Relaxed structures from a DFT study of an O vacancy holding one H in amorphous In-Ga oxide (In:Ga = 3:1)

They can include metastable forms and reference structures, such as a clean host or a free molecule. Learned potentials proposed many of the starting structures, and made any amorphous part.

A periodic cell (Ga18HIn54O107, charge +1), relaxed in HSE06:
180
Lattice="13.2593 0 0 0 13.2593 0 0 0 13.2593" pbc="T T T"
O 7.036 9.142 0.002
O 1.615 7.71 0.068
In 5.023 10.412 0.082
O 9.796 12.441 0.053
In 4.656 1.189 0.306
Ga 5.425 4.486 0.408
O 0.187 0.004 0.518
In 8.524 10.641 0.486
O 1.501 2.363 0.571
In 3.482 7.065 0.558
O 0.216 4.906 0.832
O 11.441 6.874 0.777
In 11.663 11.655 0.825
Ga 1.879 4.132 0.947
O 5.349 6.242 0.871
O 7.227 4.07 0.983
O 10.404 9.758 0.962
Ga 1.496 11.945 1.058
O 3.227 13.202 1.134
O 10.147 4.538 1.159
O 8.721 6.721 1.236
In 6.83 7.571 1.302
O 4.736 3.05 1.376
O 11.835 2.199 1.487
O 0.115 10.655 1.514
O 6.167 0.528 1.593
O 8.795 1.097 1.911
Ga 8.491 4.995 2.104
O 4.683 10.603 2.083
In 0.458 1.419 2.211
In 7.081 2.317 2.207
In 10.506 8.12 2.211
In 11.993 5.245 2.293
O 7.869 11.232 2.353
O 2.521 4.66 2.593
O 3.17 7.48 2.61
In 5.963 12.056 2.831
O 11.125 12.378 2.759
Ga 3.004 0.187 2.934
In 10.333 2.405 2.863
O 1.399 12.514 2.888
O 6.144 8.325 3.036
O 8.599 3.492 3.24
In 9.016 12.688 3.211
O 2.464 1.882 3.342
O 0.178 6.511 3.287
Ga 1.975 6.274 3.357
In 3.989 3.323 3.462
O 10.688 6.455 3.516
In 4.161 9.067 3.515
In 0.103 10.479 3.584
O 7.608 5.807 3.733
O 11.585 3.852 3.788
O 11.607 9.123 3.802
O 6.058 2.517 3.97
O 4.372 12.977 4.021
O 12.868 1.431 4.103
O 8.667 8.163 4.349
O 1.913 9.619 4.253
Ga 11.816 13.222 4.253
O 4.959 4.914 4.405
O 7.069 12.853 4.447
O 10.114 0.906 4.455
Ga 6.9 7.492 4.522
In 6.878 4.2 5.009
In 12.364 7.033 4.977
O 9.315 11.43 5.014
Ga 12.635 3.177 5.116
In 9.287 6.067 5.139
In 10.027 9.395 5.144
O 4.643 10.323 5.11
O 12.642 11.829 5.126
O 2.335 6.256 5.171
O 1.208 3.34 5.277
O 5.144 7.678 5.317
In 5.842 1.091 5.5
Ga 4.157 6.142 5.463
H 10.033 11.871 5.495
In 3.471 11.915 5.623
O 4.085 2.32 5.678
Ga 2.281 1.959 5.804
O 2.044 0.172 5.906
O 8.79 3.992 5.979
Ga 1.649 9.097 5.999
O 12.804 5.155 6.106
O 13.155 8.586 6.133
In 9.506 1.987 6.16
O 7.418 6.541 6.283
O 10.722 6.925 6.319
In 7.506 11.917 6.318
O 11.545 2.528 6.457
O 7.686 0.802 6.72
In 1.554 4.849 6.74
O 1.936 10.88 6.794
O 5.156 12.704 6.756
O 6.351 3.278 6.891
In 5.164 9.277 6.852
O 7.203 9.948 6.887
In 0.477 12.459 6.863
O 10.339 9.966 7.045
O 3.88 5.326 7.11
O 3.027 8.479 7.084
O 2.308 2.843 7.583
In 4.427 3.366 7.626
In 11.418 5.218 7.635
In 10.774 12.199 7.737
In 12.019 9.157 8.01
Ga 7.084 6.898 8.075
In 7.948 3.754 8.204
O 9.543 2.025 8.297
O 12.697 11.269 8.272
O 8.657 11.936 8.258
O 0.326 0.682 8.438
O 5.456 7.811 8.374
In 11.731 1.758 8.461
O 9.584 4.945 8.535
O 1.564 5.895 8.516
In 3.41 6.905 8.501
In 8.683 9.768 8.522
O 4.443 10.541 8.504
Ga 4.667 12.397 8.507
O 0.613 8.777 8.735
In 2.319 9.991 8.718
In 8.066 0.679 8.948
O 12.291 3.692 8.905
O 6.796 5.348 9.057
O 11.662 6.75 9.109
O 8.428 7.718 9.113
O 3.059 12.931 9.143
In 2.139 1.576 9.319
O 4.238 2.518 9.513
O 5.992 13.226 9.54
O 10.639 9.707 9.563
O 11.226 13.141 9.746
O 7.186 2.495 9.825
In 0.347 7.072 9.764
O 7.008 9.911 10.036
O 4.09 5.697 10.074
In 9.803 6.241 10.081
O 3.022 8.444 10.062
In 13.133 12.174 10.175
In 5.026 9.002 10.347
O 1.581 10.842 10.488
Ga 5.488 1.613 10.561
Ga 5.851 5.722 10.604
O 1.578 2.98 10.788
In 12.902 3.976 10.803
In 6.736 11.747 10.934
O 8.331 13.115 10.904
O 1.214 0.281 11.127
In 2.763 4.589 11.056
O 0.87 5.645 11.218
O 6.212 7.414 11.16
In 10.126 12.152 11.226
O 4.752 10.997 11.304
In 2.98 12.303 11.294
In 7.966 8.498 11.363
O 12.999 8.275 11.522
O 4.101 0.773 11.634
In 11.154 9.27 11.556
O 8.72 5.266 11.694
O 9.168 10.266 11.714
O 12.388 2.207 11.796
In 7.731 3.423 11.799
O 5.802 4.362 11.842
O 9.856 7.563 11.769
O 11.974 11.265 11.866
O 11.4 4.971 11.969
In 1.929 9.256 11.986
O 6.428 1.705 12.291
Ga 0.621 1.379 12.479
O 9.205 2.187 12.49
O 4.053 8.716 12.64
In 13.183 6.626 12.904
Ga 9.987 5.983 13.014
O 2.458 11.065 13.013
O 6.826 11.872 13.002
In 10.967 3.042 13.052
O 3.158 4.933 13.085
In 8.074 0.498 13.15

A periodic cell (Ga18HIn54O107, charge +1), relaxed in r2SCAN:
180
Lattice="13.2593 0 0 0 13.2593 0 0 0 13.2593" pbc="T T T"
O 7.011 9.182 0.01
In 5.032 10.448 0.045
O 9.821 12.485 0.016
O 1.61 7.748 0.139
In 4.596 1.239 0.318
Ga 5.476 4.527 0.402
O 0.231 0.061 0.508
In 3.513 7.103 0.511
In 8.547 10.679 0.471
O 1.635 2.373 0.559
O 0.24 4.892 0.805
O 11.454 6.879 0.826
In 11.668 11.661 0.79
Ga 1.919 4.152 0.949
O 5.392 6.296 0.851
O 7.25 4.145 1.026
O 10.403 9.796 0.971
Ga 1.516 11.982 1.029
O 10.146 4.55 1.206
O 3.232 13.164 1.154
O 8.762 6.78 1.253
In 6.857 7.624 1.348
O 4.78 3.077 1.37
O 0.143 10.67 1.442
O 6.2 0.558 1.497
O 11.862 2.242 1.528
O 8.806 1.123 1.972
Ga 8.5 5.066 2.141
O 4.685 10.641 2.052
In 0.485 1.493 2.211
In 7.079 2.358 2.183
In 10.529 8.162 2.226
In 12.016 5.254 2.283
O 7.916 11.284 2.383
O 2.526 4.669 2.608
O 3.236 7.496 2.584
In 5.981 12.107 2.791
O 11.144 12.358 2.765
In 10.312 2.479 2.857
O 1.386 12.47 2.912
Ga 2.982 0.172 2.958
O 6.208 8.458 3.071
O 0.203 6.552 3.217
O 2.447 1.886 3.263
O 8.561 3.562 3.309
Ga 2.001 6.316 3.308
In 9.039 12.727 3.36
In 3.984 3.314 3.485
In 4.166 9.115 3.495
In 0.128 10.573 3.537
O 10.722 6.507 3.587
O 7.67 5.947 3.744
O 11.595 3.893 3.807
O 11.635 9.238 3.762
O 6.05 2.533 3.945
O 4.396 13.008 3.997
O 12.916 1.456 4.161
O 1.927 9.64 4.208
Ga 11.832 13.253 4.222
O 4.992 4.957 4.322
O 10.201 1.016 4.452
O 8.743 8.288 4.458
O 7.05 12.922 4.454
Ga 6.942 7.644 4.573
In 6.945 4.261 4.901
In 12.386 6.985 4.946
In 10.036 9.809 4.97
Ga 12.663 3.213 5.126
O 2.348 6.314 5.127
O 4.685 10.367 5.091
In 9.314 6.257 5.224
O 12.587 11.879 5.176
O 1.252 3.33 5.292
O 5.137 7.715 5.301
O 9.405 11.737 5.282
Ga 4.177 6.16 5.392
In 5.892 1.187 5.553
In 3.512 11.946 5.617
O 4.074 2.342 5.661
O 2.08 0.178 5.849
Ga 2.29 1.968 5.915
Ga 1.623 9.087 5.936
O 8.835 4.052 6.047
O 12.854 5.149 6.047
O 13.158 8.513 6.084
In 9.579 2.013 6.166
In 7.425 11.787 6.197
O 7.392 6.551 6.285
O 10.825 6.873 6.501
O 11.535 2.767 6.573
O 7.731 1.026 6.73
In 1.594 4.894 6.704
O 6.311 3.366 6.764
O 7.155 9.751 6.757
O 1.921 10.87 6.751
In 0.52 12.466 6.841
O 5.239 12.7 6.756
In 5.084 9.273 6.851
O 10.289 9.841 7.016
O 3.881 5.364 7.056
O 2.965 8.479 7.071
O 2.369 2.901 7.634
In 4.458 3.432 7.638
In 11.454 4.94 7.603
In 10.502 11.88 7.711
In 11.754 8.528 7.845
O 10.147 0.763 7.862
In 7.87 3.899 8.071
Ga 6.946 6.884 8.054
O 8.336 11.815 8.118
O 12.506 11.565 8.209
O 0.504 0.765 8.292
O 5.37 7.822 8.399
O 1.55 5.925 8.494
In 3.397 6.896 8.487
In 8.576 9.597 8.454
O 4.388 10.523 8.499
Ga 4.71 12.361 8.506
In 11.917 1.667 8.634
O 9.677 4.681 8.688
O 0.364 8.891 8.71
In 2.203 9.95 8.673
In 8.097 0.613 8.833
O 12.438 3.618 8.952
O 6.618 5.306 8.984
O 11.784 6.529 9.087
O 8.326 7.55 9.086
O 3.117 12.955 9.122
In 2.206 1.599 9.356
O 4.353 2.53 9.517
O 10.482 9.037 9.469
H 10.28 11.434 9.548
O 6.017 13.218 9.545
O 7.529 2.511 9.629
In 0.429 7.16 9.78
In 9.867 6.259 10.044
O 2.885 8.422 10.042
O 6.976 9.829 9.982
O 4.091 5.734 10.087
In 13.14 12.206 10.188
O 11.616 0.369 10.267
In 4.942 8.99 10.39
O 1.548 10.869 10.442
Ga 5.45 1.502 10.584
Ga 5.852 5.728 10.626
O 1.636 2.997 10.824
In 12.953 4.081 10.839
O 8.355 13.178 10.845
In 6.878 11.685 10.884
O 1.29 0.324 11.102
In 2.813 4.601 11.096
O 0.947 5.719 11.244
O 6.189 7.413 11.185
In 3.002 12.281 11.249
In 10.223 12.337 11.178
O 4.806 11.034 11.261
In 7.964 8.475 11.378
In 11.111 9.298 11.443
O 13.012 8.316 11.54
In 7.796 3.402 11.639
O 4.055 0.788 11.654
O 8.716 5.28 11.664
O 9.132 10.277 11.67
O 5.838 4.349 11.829
O 9.858 7.554 11.805
O 11.992 11.215 11.843
O 12.512 2.384 11.924
O 11.411 5.057 11.99
In 1.821 9.287 12.008
O 6.451 1.729 12.176
Ga 0.712 1.432 12.456
O 9.212 2.209 12.536
O 4.034 8.754 12.548
In 13.182 6.656 12.925
Ga 9.981 6.015 13.012
O 2.47 11.075 12.979
O 6.864 11.895 12.967
In 10.984 3.078 13.074
O 3.223 4.97 13.115
In 8.066 0.515 13.163

A periodic cell (Ga18HIn54O107, charge +1), relaxed in HSE06:
180
Lattice="13.2593 0 0 0 13.2593 0 0 0 13.2593" pbc="T T T"
O 7.016 9.172 0.013
In 5.078 10.417 0.042
O 9.812 12.485 0.022
O 1.61 7.736 0.095
In 4.581 1.253 0.339
Ga 5.521 4.525 0.399
O 0.221 0.068 0.515
In 3.503 7.101 0.509
In 8.538 10.679 0.467
O 1.596 2.391 0.557
O 0.257 4.931 0.84
O 5.383 6.298 0.819
O 11.456 6.893 0.822
In 11.637 11.632 0.818
Ga 1.921 4.161 0.952
O 10.364 9.82 1.046
Ga 1.489 11.987 1.036
O 7.241 4.148 1.093
O 10.155 4.565 1.213
O 8.752 6.767 1.246
O 3.23 13.173 1.158
O 4.752 3.096 1.338
In 6.859 7.601 1.33
O 6.213 0.59 1.467
O 11.849 2.25 1.534
O 0.117 10.684 1.471
O 8.815 1.125 1.975
O 4.725 10.632 2.035
In 0.472 1.5 2.205
In 7.114 2.355 2.202
Ga 8.523 5.065 2.155
In 10.578 8.169 2.228
In 12.017 5.269 2.286
O 7.878 11.328 2.338
O 2.552 4.682 2.601
O 3.219 7.516 2.574
In 5.97 12.141 2.771
O 11.139 12.381 2.76
In 10.331 2.476 2.885
O 1.37 12.491 2.903
Ga 2.962 0.185 2.955
O 6.198 8.401 3.057
O 2.455 1.906 3.243
O 0.21 6.538 3.249
O 8.589 3.555 3.314
Ga 2.01 6.314 3.315
In 9.035 12.719 3.327
In 3.995 3.32 3.473
In 4.184 9.115 3.468
O 10.728 6.533 3.595
In 0.118 10.58 3.554
O 11.62 3.904 3.803
O 7.697 5.929 3.771
O 11.625 9.261 3.771
O 6.055 2.526 3.936
O 4.373 12.981 3.973
O 12.898 1.464 4.138
O 1.89 9.646 4.213
Ga 11.826 13.254 4.222
O 5.011 4.938 4.339
O 7.021 12.931 4.448
O 10.197 1.008 4.458
O 8.713 8.288 4.534
Ga 6.936 7.614 4.57
In 6.961 4.238 4.901
In 12.398 6.963 4.963
In 10.034 9.798 4.984
Ga 12.661 3.204 5.133
O 2.379 6.278 5.126
O 4.619 10.33 5.093
In 9.312 6.287 5.239
O 9.352 11.693 5.172
O 12.604 11.902 5.181
O 1.242 3.316 5.325
O 5.161 7.7 5.32
Ga 4.203 6.144 5.408
In 5.895 1.183 5.553
In 3.516 11.949 5.609
O 4.082 2.331 5.656
O 2.091 0.178 5.844
Ga 2.301 1.967 5.931
Ga 1.617 9.105 5.941
O 8.827 3.994 6.04
O 12.864 5.151 6.082
O 13.163 8.495 6.089
In 9.586 1.981 6.173
In 7.476 11.822 6.188
O 7.397 6.512 6.307
O 10.835 6.885 6.486
O 11.526 2.77 6.571
O 7.736 0.981 6.724
In 1.609 4.897 6.704
O 6.313 3.347 6.764
In 5.076 9.282 6.848
O 7.126 9.814 6.782
O 1.922 10.878 6.765
In 0.535 12.478 6.843
O 5.207 12.711 6.753
O 10.314 9.892 7.022
O 3.896 5.36 7.072
O 2.954 8.479 7.075
O 2.398 2.911 7.635
In 4.471 3.424 7.634
In 11.457 4.938 7.611
In 11.753 8.523 7.824
O 10.177 0.732 7.85
In 10.558 11.865 7.862
In 7.879 3.933 8.034
Ga 6.932 6.882 8.057
O 8.386 11.818 8.114
O 0.518 0.834 8.216
O 12.57 11.592 8.255
O 5.362 7.831 8.388
In 8.555 9.616 8.432
O 1.559 5.936 8.488
In 3.402 6.898 8.492
O 4.376 10.528 8.501
Ga 4.695 12.364 8.499
In 11.924 1.647 8.627
O 9.644 4.806 8.606
O 0.355 8.881 8.709
In 2.193 9.933 8.672
In 8.113 0.608 8.823
O 12.324 3.6 9.004
O 6.624 5.31 8.996
O 11.776 6.532 9.077
O 8.295 7.591 9.075
O 3.128 12.976 9.161
In 2.196 1.605 9.344
O 10.468 9.01 9.439
O 4.374 2.5 9.498
O 6.013 13.212 9.541
O 7.699 2.532 9.561
H 10.298 11.35 9.63
In 0.404 7.151 9.765
In 9.836 6.312 10.002
O 2.908 8.429 10.04
O 6.984 9.857 9.997
O 4.085 5.719 10.09
O 11.621 0.324 10.242
In 13.146 12.171 10.249
In 4.947 9.01 10.374
O 1.561 10.854 10.443
Ga 5.389 1.451 10.6
Ga 5.843 5.736 10.631
O 1.625 3.018 10.78
O 8.371 13.158 10.819
In 12.924 4.055 10.856
In 6.864 11.707 10.88
O 1.277 0.324 11.101
In 2.757 4.643 11.087
O 0.897 5.71 11.22
O 6.19 7.433 11.157
In 10.228 12.346 11.212
O 4.801 11.03 11.28
In 2.99 12.274 11.266
In 7.96 8.495 11.375
In 11.112 9.285 11.393
O 12.997 8.304 11.528
In 7.827 3.378 11.554
O 8.773 5.243 11.625
O 4.037 0.769 11.697
O 9.161 10.248 11.696
O 5.907 4.37 11.838
O 9.847 7.545 11.784
O 12.49 2.364 11.935
O 11.979 11.195 11.86
In 1.839 9.284 12.006
O 6.464 1.725 12.11
O 11.445 5.033 12.055
Ga 0.688 1.416 12.468
O 9.193 2.216 12.555
O 4.03 8.76 12.566
In 13.174 6.65 12.915
O 6.878 11.897 12.946
Ga 9.986 6.002 12.996
O 2.413 11.086 12.973
In 10.969 3.073 13.092
O 3.179 4.994 13.089
In 8.056 0.522 13.163
